Relaxed surfaces of Bi4Te5S (Cm)

Miller indices refer to the conventional cell with roughly a = 21.5 Å, b = 4.4 Å, c = 7.6 Å, beta = 96.8°. A slab's termination, or an adsorbate's site, needn't be the most stable one. Unless it was free, the lattice is the bulk crystal's, which may come from another functional.

A (100) slab (8 Bi, 2 S and 10 Te atoms), relaxed in r2SCAN+rVV10 with the first 8 atoms held:
20
Lattice="4.3612 0 0 0 7.5381 0 0 0 32.3139" pbc="T T F"
Bi 2.181 3.784 13.066
Bi 0 7.536 13.168
Te 2.181 1.301 14.889
Te 0 4.979 14.866
Te 2.181 6.265 17.425
S 0 2.493 17.82
Bi 0 0.075 19.129
Bi 2.181 3.676 19.17
Te 0 0.015 7.278
S 2.181 3.776 7.743
Bi 2.181 1.348 8.944
Bi 0 4.975 9.022
Te 2.181 6.301 11.022
Te 0 2.496 11.083
Te 0 4.997 21.157
Te 2.181 1.227 21.257
Bi 0 2.502 23.263
Bi 2.181 6.243 23.29
Te 2.181 3.741 25.012
Te 0 7.503 24.994

A (100) slab (12 Bi, 3 S and 15 Te atoms), relaxed in r2SCAN+rVV10 with the first 10 atoms held:
30
Lattice="4.3612 0 0 0 7.5381 0 0 0 42.5091" pbc="T T F"
Te 2.181 6.265 17.425
S 0 2.493 17.82
Bi 0 0.075 19.129
Bi 2.181 3.676 19.17
Te 2.181 1.208 21.246
Te 0 5.02 21.166
Bi 0 2.501 23.261
Bi 2.181 6.253 23.363
Te 0 0.018 25.084
Te 2.181 3.696 25.061
Te 0 0.024 7.114
S 2.181 3.784 7.58
Bi 2.181 1.353 8.776
Bi 0 4.98 8.865
Te 0 2.503 10.918
Te 2.181 6.305 10.862
Bi 2.181 3.784 12.895
Bi 0 0.002 13.015
Te 2.181 1.302 14.703
Te 0 4.991 14.676
Te 0 4.991 27.813
S 2.181 1.192 28.216
Bi 0 2.393 29.514
Bi 2.181 6.327 29.488
Te 2.181 3.702 31.513
Te 0 7.481 31.612
Bi 2.181 1.211 33.623
Bi 0 4.956 33.635
Te 2.181 6.211 35.345
Te 0 2.454 35.367
